Relaxed structures from a DFT study of these cases:
- an O vacancy with added H near the interface of amorphous SiO2 on amorphous InGaZnO4 (model 2)
- an O vacancy near the interface of amorphous SiO2 on amorphous InGaZnO4 (model 2)

They can include metastable forms and reference structures, such as a clean host or a free molecule. Learned potentials proposed many of the starting structures, and made any amorphous part.

A periodic cell (Ga20HIn20O149Si35Zn20, charge -2, net moment 1 μB), relaxed in r2SCAN:
245
Lattice="11 0 0 0 11 0 0 0 26.7144" pbc="T T T"
O 4.782 3.088 0.024
O 7.007 1.453 0.14
In 8.379 5.893 0.146
O 3.352 9.035 0.137
In 10.967 8.963 0.059
Zn 9.009 1.129 0.225
O 7.223 3.999 0.51
Zn 10.609 3.564 0.685
O 6.68 7.047 0.743
O 6.705 9.611 1.035
O 9.739 10.498 0.96
Ga 2.487 10.539 1.103
O 9.65 7.707 1.213
Zn 2.578 7.543 1.257
Zn 6.023 0.432 1.452
O 3.926 6.286 1.731
O 4.182 0.019 1.802
O 9.454 2.366 1.79
Zn 2.245 2.566 1.795
O 1.354 9.178 1.799
O 0.928 4.081 2.06
O 9.019 5.295 2.114
O 1.555 0.842 2.166
In 8.463 9.186 2.252
Zn 10.643 6.51 2.381
Zn 10.501 0.718 2.462
In 7.827 3.42 2.576
In 5.692 6.693 2.609
O 3.532 3.352 2.904
O 1.433 6.833 2.923
O 6.501 1.84 3.163
In 2.815 5.255 3.223
O 7.452 7.62 3.478
Ga 4.468 10.226 3.466
O 8.872 10.79 3.52
O 6.681 5.035 3.636
Ga 1.549 8.578 3.648
O 3.448 8.731 3.721
O 6.274 10.162 3.787
In 0.018 3.626 3.885
Ga 8.438 5.943 3.876
Zn 4.742 2.363 3.991
Zn 1.845 0.812 4.291
O 0.097 1.628 4.258
Ga 7.286 0.63 4.436
O 9.05 4.044 4.412
O 4.401 6.255 4.446
O 10.032 6.703 4.421
O 3.789 0.615 4.486
O 0.834 10.002 4.625
O 1.546 4.639 5.096
Zn 6.834 8.657 5.134
Zn 10.02 0.08 5.155
Ga 5.684 5.126 5.342
Ga 3.659 7.704 5.479
O 1.738 7.774 5.549
O 8.564 1.346 5.615
O 4.539 3.599 5.574
O 4.974 8.999 5.983
Ga 2.745 3.59 6.15
In 0.213 6.315 6.137
O 6.618 6.724 6.142
O 8.262 9.565 6.109
O 6.125 0.961 6.199
O 2.315 1.774 6.295
In 8.986 3.236 6.43
O 6.983 4.216 6.438
In 4.243 0.069 6.507
Ga 1.029 9.467 6.476
O 10.922 10.962 6.947
O 3.935 6.656 7.051
O 9.502 5.296 7.159
Zn 7.812 0.373 7.279
Zn 6.097 2.665 7.275
O 2.631 9.875 7.269
Ga 0.849 1.464 7.438
O 10.848 3.002 7.426
Ga 7.685 5.783 7.358
Zn 5.521 7.738 7.508
O 10.827 8.297 7.461
Ga 9.01 8.822 7.585
O 2.8 4.08 7.913
O 8.016 2.241 8.132
O 1.048 6.077 8.211
Ga 2.949 5.915 8.387
O 8.159 7.401 8.402
O 4.392 0.601 8.581
Zn 10.961 4.496 8.665
O 8.351 10.126 8.789
Zn 3.321 2.471 8.888
O 5.392 3.029 9.03
O 1.631 1.418 9.112
O 7.175 5.219 9.112
O 5.385 8.715 9.085
Ga 0.654 7.792 9.237
In 3.502 9.696 9.171
O 2.569 7.718 9.576
Ga 8.591 2.685 9.805
O 4.152 5.717 9.833
Ga 8.709 6.152 9.837
Ga 5.634 4.608 9.951
O 0.53 9.56 10.033
Zn 9.86 10.547 9.975
O 9.937 1.483 10.212
O 9.486 4.362 10.175
O 10.324 7.053 10.262
In 7.048 8.923 10.283
In 5.248 1.282 10.439
Ga 0.671 1.984 10.553
O 3.674 2.613 10.873
O 1.038 3.794 10.882
O 7.354 2.143 11.104
Ga 3.703 7.082 11.125
O 3.515 10.603 11.066
O 7.896 7.102 11.218
O 6.128 10.585 11.357
O 8.781 9.719 11.513
Ga 2.743 3.909 11.673
O 5.874 4.72 11.8
In 1.586 10.117 11.752
Zn 10.578 4.655 11.933
O 5.31 7.823 11.89
O 0.905 1.09 12.134
O 2.976 5.692 12.245
In 9.685 7.931 12.256
O 2.726 8.282 12.3
In 7.74 0.406 12.376
Zn 6.903 3.352 12.667
In 4.456 9.642 12.733
In 6.711 6.395 12.789
O 10.791 6.276 12.885
Zn 1.482 7.035 13.152
O 0.322 9.061 13.336
O 6.281 1.763 13.511
O 2.642 3.423 13.463
O 10.355 3.37 13.625
O 8.087 4.665 13.56
O 2.445 10.536 13.826
O 8.944 0.619 13.95
In 1.04 2.075 13.935
O 8.206 7.552 13.883
In 3.539 5.104 14.238
O 5.565 10.422 14.27
O 5.346 6.242 14.465
Si 1.161 9.862 14.505
Si 9.191 4.012 14.576
Si 5.67 0.944 14.772
O 0.192 0.064 15.061
O 2.218 6.504 15.07
O 4.242 1.59 15.214
Si 9.557 10.925 15.226
Si 8.225 8.058 15.414
O 8.335 2.983 15.507
O 9.088 9.408 15.472
O 9.903 4.952 15.714
Si 5.355 7.274 15.746
O 4.067 8.25 15.658
O 1.74 2.467 15.798
O 1.48 8.918 15.776
O 6.661 8.181 15.861
Si 2.557 7.759 16.043
O 6.625 1.091 16.097
Si 3.28 2.459 16.146
O 3.969 4.04 16.171
O 9.213 0.735 16.58
Si 8.004 1.803 16.552
O 8.855 7.122 16.565
O 5.164 6.279 17.017
Si 9.5 5.739 17.06
Si 4.738 4.788 17.447
O 2.565 7.456 17.621
O 3.398 2.023 17.694
O 6.028 3.963 17.867
O 8.444 4.957 18.013
O 10.77 6.065 18.016
O 7.956 2.355 18.075
O 1.039 0.781 18.336
Si 7.473 3.802 18.581
O 3.739 4.842 18.693
Si 2.255 1.787 18.797
O 10.372 9.635 18.87
Si 2.598 7.893 19.17
O 1.573 3.159 19.3
Si 0.085 0.003 19.389
H 7.948 8.997 19.399
O 2.946 9.453 19.377
Si 10.933 6.45 19.589
O 1.19 7.438 19.799
Si 9.315 8.904 19.92
O 9.917 0.959 20.012
O 3.09 1.054 19.983
O 3.723 7.092 19.995
O 9.664 7.323 20.102
O 7.373 3.86 20.193
Si 3.871 5.502 20.174
O 0.155 5.078 20.435
Si 2.665 10.588 20.511
Si 1.346 3.995 20.668
O 1.053 10.617 20.667
O 5.323 5.325 20.791
O 2.704 4.809 21.046
O 9.463 9.765 21.309
Si 9.372 0.403 21.447
Si 6.521 4.473 21.439
O 7.812 0.714 21.751
O 1.045 2.918 21.819
O 3.452 10.308 21.863
O 5.801 3.291 22.285
O 7.412 5.457 22.326
O 10.247 1.113 22.596
O 5.903 10.159 22.829
Si 0.295 2.237 23.078
Si 4.385 10.666 23.123
Si 7.174 0.141 23.154
O 8.235 7.826 23.316
O 4.531 1.259 23.402
O 9.736 5.789 23.5
Si 8.168 6.209 23.56
Si 5.199 2.718 23.663
O 10.566 3.414 23.885
O 8.341 10.364 23.959
O 1.335 1.502 24.082
O 3.93 3.538 24.287
O 1.153 5.526 24.366
Si 8.82 8.87 24.426
O 3.711 9.915 24.367
Si 10.645 4.916 24.481
O 6.402 2.867 24.756
O 3.182 7.312 24.814
O 10.368 8.841 24.799
O 7.545 5.823 24.967
Si 3.891 8.672 25.39
Si 2.096 6.268 25.46
O 5.492 8.47 25.51
Si 1.175 1.382 25.701
O 8.05 8.537 25.825
Si 3.499 3.567 25.851
O 10.145 4.899 26.038
O 10.747 1.919 26.215
O 2.914 5.024 26.171
O 1.518 10.905 26.233
O 2.336 2.466 26.306
Si 6.386 2.903 26.389
O 1.244 7.077 26.564
Si 6.651 8.443 26.617

A periodic cell (Ga20HIn20O149Si35Zn20, charge -1, net moment 2 μB), relaxed in r2SCAN:
245
Lattice="11 0 0 0 11 0 0 0 26.7144" pbc="T T T"
O 4.786 3.095 0.041
In 8.381 5.89 0.139
O 3.361 9.04 0.148
In 10.971 8.966 0.06
Zn 9.021 1.138 0.23
O 7.019 1.464 0.16
O 7.228 4.003 0.524
Zn 10.618 3.573 0.681
O 6.685 7.038 0.753
O 6.702 9.599 1.04
O 9.742 10.504 0.968
Ga 2.49 10.538 1.106
O 9.658 7.718 1.232
Zn 2.588 7.545 1.256
Zn 6.007 0.415 1.407
O 3.93 6.285 1.738
O 4.183 0.027 1.812
O 9.476 2.378 1.812
Zn 2.258 2.565 1.779
O 1.359 9.179 1.808
O 0.941 4.09 2.062
O 9.03 5.301 2.118
O 1.564 0.844 2.177
In 8.464 9.191 2.248
Zn 10.656 6.512 2.373
Zn 10.512 0.712 2.462
In 7.834 3.423 2.576
In 5.7 6.684 2.609
O 3.511 3.342 2.938
O 1.439 6.833 2.934
O 6.509 1.859 3.187
In 2.813 5.254 3.219
O 7.455 7.621 3.482
Ga 4.477 10.23 3.472
O 8.879 10.787 3.525
O 6.694 5.037 3.642
Ga 1.557 8.58 3.648
O 3.455 8.735 3.73
O 6.281 10.166 3.794
In 0.015 3.611 3.861
Ga 8.449 5.947 3.872
Zn 4.751 2.364 4
Zn 1.856 0.815 4.29
O 0.104 1.626 4.27
Ga 7.296 0.634 4.431
O 9.067 4.045 4.417
O 4.405 6.253 4.444
O 10.039 6.703 4.429
O 3.797 0.614 4.497
O 0.844 10.001 4.629
O 1.528 4.634 5.098
Zn 6.84 8.661 5.134
Zn 10.025 0.077 5.157
Ga 5.687 5.127 5.343
Ga 3.665 7.704 5.477
O 8.569 1.343 5.618
O 4.537 3.607 5.58
O 1.742 7.77 5.555
O 4.981 8.997 5.986
Ga 2.741 3.594 6.147
In 0.215 6.316 6.138
O 6.621 6.72 6.139
O 8.268 9.564 6.113
O 6.129 0.962 6.207
O 2.32 1.779 6.297
In 8.991 3.232 6.429
O 6.992 4.213 6.431
In 4.253 0.065 6.512
Ga 1.035 9.467 6.477
O 10.928 10.961 6.947
O 3.94 6.654 7.046
O 9.511 5.293 7.147
Zn 7.817 0.369 7.28
Zn 6.106 2.666 7.273
Ga 7.694 5.78 7.348
O 2.638 9.875 7.27
Ga 0.852 1.464 7.435
O 10.85 3.001 7.427
Zn 5.527 7.732 7.505
O 10.829 8.299 7.46
Ga 9.011 8.822 7.591
O 2.794 4.086 7.91
O 8.019 2.24 8.132
O 1.045 6.075 8.201
Ga 2.948 5.923 8.382
O 8.164 7.392 8.39
O 4.396 0.598 8.583
Zn 10.97 4.49 8.672
O 8.346 10.119 8.794
Zn 3.318 2.476 8.883
O 5.387 3.033 9.02
O 1.635 1.417 9.108
O 7.177 5.215 9.099
O 5.388 8.711 9.079
Ga 0.649 7.794 9.234
In 3.508 9.693 9.171
O 2.562 7.718 9.563
Ga 8.591 2.678 9.807
O 4.155 5.725 9.824
Ga 8.705 6.149 9.832
Ga 5.635 4.612 9.94
O 0.513 9.558 10.035
Zn 9.841 10.546 9.993
O 9.942 1.482 10.204
O 9.485 4.358 10.166
O 10.318 7.051 10.252
In 7.032 8.919 10.297
In 5.251 1.292 10.433
Ga 0.675 1.98 10.55
O 3.677 2.615 10.865
O 1.039 3.794 10.865
O 7.347 2.134 11.097
Ga 3.705 7.075 11.127
O 3.504 10.592 11.061
O 7.889 7.098 11.207
O 6.11 10.592 11.341
O 8.756 9.713 11.518
Ga 2.74 3.903 11.672
In 1.577 10.112 11.746
O 5.883 4.72 11.782
Zn 10.578 4.647 11.93
O 5.312 7.832 11.881
O 0.914 1.091 12.131
O 2.986 5.681 12.244
In 9.678 7.928 12.255
O 2.72 8.268 12.285
In 7.701 0.393 12.399
Zn 6.909 3.355 12.661
In 4.432 9.638 12.744
In 6.708 6.391 12.787
O 10.792 6.276 12.867
Zn 1.483 7.026 13.154
O 0.318 9.058 13.317
O 6.262 1.776 13.501
O 2.629 3.415 13.455
O 8.093 4.673 13.533
O 10.356 3.382 13.613
O 2.452 10.507 13.811
O 8.967 0.643 13.913
In 1.023 2.075 13.937
O 8.204 7.548 13.869
In 3.524 5.087 14.249
O 5.59 10.429 14.238
O 5.333 6.227 14.446
Si 1.159 9.851 14.493
Si 9.187 4.025 14.566
Si 5.666 0.948 14.767
O 0.195 0.063 15.036
O 2.208 6.496 15.062
O 4.229 1.57 15.213
Si 9.556 10.939 15.2
Si 8.219 8.064 15.399
O 9.063 9.428 15.429
O 8.324 2.992 15.48
O 4.06 8.241 15.628
O 9.89 4.966 15.703
Si 5.346 7.261 15.73
O 1.734 2.459 15.791
O 6.652 8.166 15.837
O 1.468 8.906 15.762
Si 2.552 7.753 16.037
O 6.629 1.097 16.083
Si 3.272 2.443 16.149
O 3.963 4.026 16.163
Si 8.006 1.817 16.538
O 9.219 0.752 16.551
O 8.87 7.148 16.551
O 5.15 6.267 16.996
Si 9.492 5.754 17.054
Si 4.729 4.778 17.443
O 2.572 7.462 17.613
O 3.388 2.014 17.695
O 6.019 3.953 17.861
O 8.417 4.98 17.991
O 10.761 6.062 18.014
O 7.969 2.372 18.058
O 1.035 0.775 18.342
Si 7.47 3.811 18.572
O 3.731 4.838 18.687
Si 2.25 1.78 18.805
O 10.362 9.636 18.878
Si 2.6 7.891 19.167
O 1.57 3.153 19.305
Si 0.083 -0.001 19.399
H 7.94 8.994 19.417
O 2.949 9.45 19.379
Si 10.929 6.448 19.587
O 1.19 7.434 19.787
Si 9.31 8.902 19.931
O 3.09 1.05 19.99
O 9.919 0.96 20.026
O 3.725 7.087 19.987
O 9.663 7.322 20.104
O 7.375 3.865 20.185
Si 3.867 5.497 20.171
O 0.151 5.076 20.432
Si 2.666 10.581 20.516
Si 1.342 3.995 20.669
O 1.054 10.609 20.674
O 5.319 5.315 20.786
O 2.701 4.808 21.045
O 9.462 9.762 21.322
Si 6.523 4.472 21.435
Si 9.376 0.4 21.46
O 7.818 0.715 21.771
O 1.041 2.923 21.828
O 3.452 10.304 21.871
O 5.813 3.29 22.291
O 7.41 5.46 22.323
O 10.255 1.106 22.612
O 5.905 10.158 22.839
Si 0.298 2.237 23.085
Si 4.387 10.667 23.126
Si 7.176 0.138 23.168
O 8.233 7.824 23.326
O 4.532 1.261 23.405
O 9.732 5.785 23.506
Si 8.164 6.205 23.559
Si 5.205 2.718 23.665
O 10.569 3.408 23.903
O 8.337 10.361 23.986
O 1.342 1.508 24.093
O 3.938 3.539 24.297
O 1.151 5.529 24.376
Si 8.821 8.865 24.434
O 3.716 9.922 24.379
Si 10.645 4.915 24.484
O 6.403 2.865 24.769
O 3.177 7.316 24.829
O 10.37 8.837 24.808
O 7.54 5.816 24.969
Si 3.893 8.675 25.394
Si 2.094 6.268 25.469
O 5.493 8.46 25.518
Si 1.181 1.383 25.708
O 8.059 8.518 25.84
Si 3.505 3.57 25.857
O 10.147 4.904 26.046
O 10.757 1.922 26.234
O 2.912 5.023 26.182
O 1.515 10.904 26.245
O 2.345 2.464 26.323
Si 6.388 2.909 26.397
O 1.244 7.075 26.581
Si 6.653 8.43 26.618

A periodic cell (Ga20HIn20O149Si35Zn20, charge +1), relaxed in r2SCAN:
245
Lattice="11 0 0 0 11 0 0 0 26.7144" pbc="T T T"
In 8.249 5.829 0.066
O 3.374 9.071 0.14
In 0.067 9.017 0.18
Zn 9.04 1.194 0.263
O 7.044 1.436 0.256
O 7.231 3.976 0.498
Zn 10.583 3.676 0.651
O 6.599 6.966 0.782
O 9.761 10.559 0.974
O 6.759 9.572 1.053
Ga 2.535 10.601 1.098
Zn 2.628 7.551 1.248
O 9.76 7.834 1.358
Zn 6.067 0.387 1.525
Zn 2.258 2.629 1.712
O 3.925 6.249 1.725
O 4.217 0.026 1.831
O 9.508 2.453 1.837
O 1.445 9.226 1.828
O 0.929 4.154 2.022
O 8.996 5.353 2.061
O 1.592 0.904 2.153
In 8.505 9.226 2.307
Zn 10.669 6.503 2.383
Zn 10.538 0.755 2.46
In 7.836 3.445 2.594
In 5.664 6.679 2.659
O 3.479 3.353 2.937
O 1.455 6.861 2.925
O 6.513 1.899 3.221
In 2.797 5.268 3.23
O 7.439 7.639 3.485
Ga 4.482 10.232 3.498
O 8.886 10.846 3.536
O 6.698 5.049 3.647
Ga 1.58 8.588 3.66
O 3.483 8.723 3.736
In 0.007 3.616 3.811
Ga 8.446 5.978 3.849
O 6.301 10.211 3.761
Zn 4.734 2.386 3.994
Zn 1.876 0.846 4.282
O 0.121 1.645 4.255
O 9.079 4.073 4.394
O 4.397 6.257 4.449
O 10.044 6.703 4.417
O 3.811 0.625 4.507
Ga 7.294 0.674 4.473
O 0.87 10.02 4.62
O 1.503 4.641 5.076
Zn 6.849 8.685 5.134
Zn 10.039 0.106 5.156
Ga 5.683 5.13 5.354
Ga 3.671 7.72 5.488
O 8.593 1.382 5.631
O 4.517 3.629 5.566
O 1.743 7.774 5.554
O 5 9.018 5.968
Ga 2.723 3.615 6.14
In 0.199 6.333 6.146
O 6.615 6.729 6.125
O 8.283 9.585 6.096
O 6.152 0.969 6.206
O 2.315 1.8 6.277
In 9.012 3.271 6.433
O 6.993 4.218 6.417
In 4.271 0.078 6.519
Ga 1.044 9.486 6.471
O 10.939 10.979 6.934
O 3.954 6.671 7.04
O 9.505 5.319 7.105
Zn 7.859 0.397 7.296
Zn 6.138 2.672 7.283
Ga 7.696 5.796 7.33
O 2.657 9.874 7.254
Ga 0.855 1.486 7.423
O 10.869 3.035 7.429
O 10.83 8.318 7.442
Zn 5.546 7.746 7.5
Ga 9.011 8.837 7.582
O 2.777 4.113 7.899
O 8.032 2.266 8.127
O 1.042 6.09 8.185
Ga 2.948 5.955 8.372
O 8.16 7.404 8.364
O 4.405 0.608 8.575
Zn 0.065 4.466 8.739
O 8.353 10.129 8.785
Zn 3.323 2.502 8.869
O 5.377 3.048 9.004
O 1.653 1.425 9.084
O 7.179 5.223 9.073
O 5.393 8.732 9.061
Ga 0.645 7.812 9.224
In 3.511 9.704 9.167
O 2.559 7.732 9.539
Ga 8.599 2.689 9.807
O 4.157 5.745 9.804
Ga 8.705 6.157 9.811
Ga 5.636 4.63 9.919
O 0.51 9.572 10.025
Zn 9.831 10.556 10.008
O 9.488 4.371 10.147
O 9.955 1.493 10.173
O 10.309 7.067 10.225
In 7.019 8.922 10.305
In 5.249 1.309 10.43
Ga 0.69 1.974 10.528
O 3.67 2.622 10.85
O 1.042 3.811 10.792
O 7.341 2.134 11.073
Ga 3.708 7.078 11.122
O 3.5 10.595 11.05
O 7.881 7.101 11.184
O 6.101 10.607 11.318
O 8.739 9.716 11.511
Ga 2.734 3.915 11.651
In 1.575 10.11 11.74
O 5.875 4.729 11.754
Zn 10.576 4.652 11.906
O 5.316 7.851 11.861
O 0.925 1.096 12.106
O 2.989 5.684 12.227
In 9.668 7.928 12.243
O 2.722 8.268 12.265
In 7.672 0.39 12.41
Zn 6.901 3.363 12.632
In 4.417 9.641 12.748
O 10.798 6.283 12.828
In 6.701 6.393 12.772
Zn 1.479 7.039 13.156
O 0.32 9.05 13.304
O 2.591 3.428 13.428
O 6.242 1.791 13.47
O 8.089 4.689 13.471
O 10.344 3.393 13.556
O 8.193 7.551 13.843
O 2.456 10.491 13.794
O 8.999 0.698 13.857
In 0.991 2.08 13.913
In 3.5 5.083 14.244
O 5.622 10.439 14.205
O 5.317 6.216 14.425
Si 9.177 4.041 14.51
Si 1.157 9.847 14.484
Si 5.658 0.962 14.744
O 0.192 0.065 15.007
O 2.204 6.506 15.054
O 4.204 1.552 15.165
Si 9.547 10.973 15.155
O 8.31 3.017 15.428
Si 8.219 8.082 15.37
O 9.003 9.48 15.359
O 9.885 4.992 15.629
O 4.064 8.238 15.622
Si 5.337 7.239 15.72
O 1.708 2.452 15.76
O 6.661 8.117 15.842
O 1.469 8.912 15.758
Si 2.553 7.76 16.038
O 6.618 1.136 16.057
Si 3.248 2.419 16.11
O 3.945 3.998 16.142
O 9.213 0.785 16.508
Si 8.003 1.852 16.501
O 8.963 7.215 16.504
Si 9.499 5.778 16.981
O 5.109 6.241 16.979
Si 4.691 4.755 17.432
O 3.36 1.955 17.645
O 2.569 7.469 17.615
O 5.982 3.947 17.884
O 8.359 5.048 17.876
O 7.989 2.427 18.017
O 10.77 5.991 17.966
O 0.988 0.736 18.36
Si 7.471 3.866 18.513
O 3.671 4.802 18.663
Si 2.238 1.728 18.768
O 10.455 9.536 18.928
Si 2.582 7.839 19.183
O 1.553 3.095 19.266
O 2.909 9.395 19.445
Si 0.083 10.949 19.441
Si 10.927 6.343 19.541
H 8.041 9.039 19.655
O 1.177 7.331 19.784
O 3.117 1.016 19.937
O 3.699 7.019 20.006
Si 9.447 8.8 20.006
O 9.816 0.77 20.099
O 7.446 3.973 20.133
O 9.654 7.198 20.078
Si 3.8 5.42 20.162
O 0.094 4.978 20.397
Si 2.679 10.581 20.529
Si 1.287 3.905 20.634
O 1.074 10.672 20.729
O 5.237 5.187 20.794
O 2.634 4.724 21.038
Si 6.565 4.526 21.378
O 9.783 9.549 21.453
Si 9.4 0.162 21.552
O 0.911 2.819 21.761
O 7.796 10.911 21.848
O 3.489 10.352 21.882
O 7.37 5.703 22.167
O 6.09 3.309 22.333
O 10.013 1.143 22.676
O 5.794 9.559 22.814
Si 7.35 9.812 22.947
Si 0.124 2.283 23.06
Si 4.508 10.542 23.093
O 5.103 1.036 23.268
O 8.083 8.17 23.315
O 9.634 6.079 23.537
Si 8.039 6.35 23.476
Si 5.449 2.586 23.617
O 10.442 3.58 23.752
O 1.175 1.568 24.073
O 4.056 3.239 24.186
O 1.076 5.639 24.326
O 8.047 10.313 24.336
Si 10.559 5.061 24.411
O 3.775 10.005 24.416
Si 8.846 8.937 24.731
O 6.566 2.746 24.788
O 7.373 5.947 24.845
O 3.188 7.385 24.783
O 10.395 8.953 24.916
Si 2.124 6.291 25.394
Si 3.92 8.717 25.393
O 5.532 8.487 25.537
Si 1.136 1.428 25.692
Si 3.562 3.497 25.714
O 3.012 4.994 25.905
O 10.043 4.981 25.969
O 8.108 8.258 25.98
O 10.733 2.016 26.231
O 1.496 10.956 26.247
O 2.348 2.483 26.251
Si 6.417 2.839 26.404
O 1.309 7.042 26.574
O 4.809 3.063 26.681
Si 6.629 8.374 26.695

A periodic cell (Ga20HIn20O149Si35Zn20, charge -1), relaxed in r2SCAN:
245
Lattice="11 0 0 0 11 0 0 0 26.7144" pbc="T T T"
In 10.937 9.017 0.027
O 3.327 9.007 0.098
O 7.055 1.414 0.203
In 8.395 5.902 0.171
Zn 9.043 1.148 0.282
O 7.256 3.997 0.56
Zn 10.634 3.588 0.697
O 6.669 7.023 0.758
O 9.736 10.505 0.998
O 6.68 9.594 1.076
Ga 2.477 10.52 1.09
Zn 2.537 7.497 1.228
O 9.662 7.712 1.167
Zn 6.048 0.425 1.553
O 3.906 6.252 1.693
O 9.489 2.4 1.826
Zn 2.272 2.531 1.838
O 1.342 9.146 1.752
O 4.173 10.993 1.784
O 1.548 0.821 2.143
O 0.974 4.061 2.058
O 9.033 5.32 2.137
In 8.466 9.187 2.279
Zn 10.626 6.546 2.402
Zn 10.503 0.721 2.5
In 7.851 3.431 2.635
In 5.661 6.681 2.615
O 3.591 3.359 2.863
O 1.424 6.83 2.919
O 6.507 1.852 3.182
In 2.807 5.239 3.213
O 7.433 7.636 3.476
Ga 4.445 10.226 3.47
O 8.861 10.804 3.54
Ga 1.538 8.575 3.639
O 6.682 5.049 3.653
O 3.433 8.726 3.707
O 6.257 10.193 3.778
In 0.021 3.634 3.881
Ga 8.427 5.973 3.898
Zn 4.746 2.375 4.013
Zn 1.841 0.809 4.32
O 0.105 1.636 4.263
O 9.063 4.074 4.434
O 4.386 6.261 4.439
O 10.014 6.757 4.433
O 3.78 0.626 4.484
Ga 7.274 0.641 4.471
O 0.829 10.007 4.612
O 1.548 4.646 5.088
Zn 6.819 8.674 5.135
Zn 10.007 0.095 5.172
Ga 5.674 5.143 5.354
Ga 3.646 7.711 5.478
O 1.727 7.786 5.55
O 8.561 1.371 5.631
O 4.529 3.615 5.581
O 4.956 9.017 5.969
In 0.198 6.337 6.146
O 6.604 6.744 6.145
O 8.239 9.591 6.119
O 6.115 0.981 6.208
Ga 2.736 3.606 6.16
O 2.314 1.787 6.307
In 8.98 3.259 6.449
O 6.974 4.237 6.449
In 4.231 0.09 6.517
Ga 1.025 9.479 6.475
O 10.925 10.98 6.943
O 3.927 6.673 7.055
O 9.491 5.319 7.168
Zn 7.803 0.4 7.301
Zn 6.087 2.69 7.293
O 2.623 9.893 7.275
Ga 0.843 1.483 7.448
O 10.844 3.023 7.437
Ga 7.671 5.807 7.367
Zn 5.505 7.768 7.51
O 10.816 8.324 7.471
Ga 8.997 8.847 7.592
O 2.783 4.105 7.919
O 8 2.268 8.148
O 1.036 6.107 8.224
Ga 2.934 5.941 8.392
O 8.146 7.425 8.403
O 4.379 0.633 8.59
Zn 10.947 4.526 8.67
O 8.342 10.149 8.802
Zn 3.303 2.503 8.903
O 5.37 3.063 9.042
O 1.618 1.441 9.126
O 7.154 5.25 9.123
O 5.374 8.756 9.081
In 3.487 9.73 9.183
Ga 0.636 7.825 9.252
O 2.551 7.759 9.59
Ga 8.574 2.722 9.819
O 4.12 5.747 9.85
Ga 8.686 6.188 9.847
Ga 5.611 4.645 9.961
Zn 9.841 10.582 9.995
O 0.505 9.589 10.061
O 9.919 1.519 10.222
O 9.472 4.399 10.177
O 10.304 7.084 10.276
In 7.025 8.962 10.295
In 5.228 1.32 10.451
Ga 0.655 2.02 10.56
O 3.655 2.648 10.89
O 1.028 3.828 10.897
O 7.332 2.187 11.115
Ga 3.671 7.119 11.141
O 3.496 10.637 11.078
O 7.87 7.142 11.225
O 6.109 10.627 11.369
O 8.757 9.761 11.533
Ga 2.733 3.949 11.693
O 5.844 4.763 11.81
In 1.568 10.152 11.772
Zn 10.572 4.715 11.924
O 5.283 7.866 11.896
O 0.885 1.126 12.142
O 2.944 5.736 12.265
In 9.657 7.971 12.267
O 2.705 8.321 12.322
In 7.718 0.452 12.388
Zn 6.876 3.399 12.676
In 4.435 9.684 12.749
In 6.675 6.439 12.8
O 10.767 6.323 12.902
Zn 1.446 7.105 13.191
O 0.306 9.087 13.374
O 6.248 1.809 13.515
O 2.621 3.471 13.487
O 10.328 3.438 13.619
O 8.054 4.729 13.558
O 2.427 10.569 13.843
O 8.941 0.724 13.94
In 0.994 2.134 13.925
O 8.164 7.607 13.89
In 3.485 5.172 14.262
O 5.545 10.467 14.288
O 5.302 6.295 14.488
Si 1.142 9.909 14.531
Si 9.165 4.084 14.569
Si 5.642 0.994 14.78
O 0.167 0.115 15.065
O 2.188 6.572 15.136
Si 9.53 0.004 15.215
O 4.21 1.636 15.227
Si 8.194 8.127 15.414
O 9.011 9.504 15.445
O 8.309 3.059 15.505
O 9.881 5.025 15.706
O 4.046 8.31 15.711
O 1.684 2.51 15.793
Si 5.32 7.314 15.777
O 1.461 8.993 15.827
O 6.641 8.197 15.905
O 6.602 1.16 16.104
Si 3.227 2.505 16.131
Si 2.534 7.832 16.103
O 3.912 4.086 16.189
Si 7.982 1.876 16.544
O 9.193 0.81 16.578
O 8.898 7.234 16.558
Si 9.481 5.822 17.044
O 5.102 6.318 17.047
Si 4.684 4.823 17.465
O 3.308 2.06 17.683
O 2.547 7.565 17.697
O 5.98 4 17.876
O 8.375 5.065 17.963
O 10.731 6.11 18.044
O 7.949 2.442 18.069
O 0.915 0.824 18.331
Si 7.447 3.889 18.546
O 3.703 4.852 18.732
Si 2.135 1.849 18.75
O 10.262 9.682 18.906
O 1.444 3.213 19.261
Si 2.558 7.915 19.264
Si 10.96 0.065 19.391
H 7.842 8.995 19.409
Si 10.868 6.487 19.617
O 2.917 9.464 19.576
O 2.969 1.13 19.95
O 1.13 7.468 19.855
Si 9.208 8.927 19.934
O 9.775 1.004 20.023
O 3.662 7.068 20.081
O 9.597 7.364 20.131
O 7.378 3.98 20.164
Si 3.797 5.469 20.23
O 0.059 5.112 20.466
Si 2.537 10.703 20.543
Si 1.228 4 20.661
O 0.928 10.701 20.684
O 5.213 5.238 20.921
O 2.603 4.772 21.064
O 9.295 9.809 21.333
Si 9.229 0.446 21.447
Si 6.545 4.515 21.446
O 7.626 0.712 21.732
O 0.895 2.882 21.773
O 3.301 10.657 21.962
O 6.015 3.219 22.299
O 7.393 5.534 22.336
O 5.781 9.738 22.442
O 10.041 1.159 22.629
Si 6.893 10.854 22.867
Si 4.433 10.443 23.029
Si 0.164 2.248 23.071
O 8.182 7.899 23.344
O 5.513 0.859 23.389
O 9.729 5.883 23.531
Si 8.152 6.273 23.586
Si 5.551 2.586 23.68
O 10.465 3.448 23.862
O 1.219 1.487 24.041
O 7.904 10.403 24.003
O 4.069 2.958 24.196
O 1.156 5.474 24.296
O 3.784 9.885 24.346
Si 10.622 4.941 24.473
Si 8.685 8.982 24.455
O 3.216 7.29 24.73
O 6.663 2.843 24.802
O 10.233 9.168 24.766
O 7.537 5.856 24.985
Si 2.171 6.176 25.359
Si 3.908 8.613 25.391
O 5.507 8.447 25.516
Si 1.142 1.35 25.674
Si 3.582 3.366 25.729
O 3.111 4.893 25.827
O 8.032 8.554 25.87
O 10.151 4.911 26.035
O 10.75 1.933 26.224
O 2.367 2.382 26.237
O 1.488 10.866 26.196
Si 6.483 2.867 26.446
O 1.321 6.943 26.491
O 4.859 3.001 26.663
Si 6.634 8.43 26.666
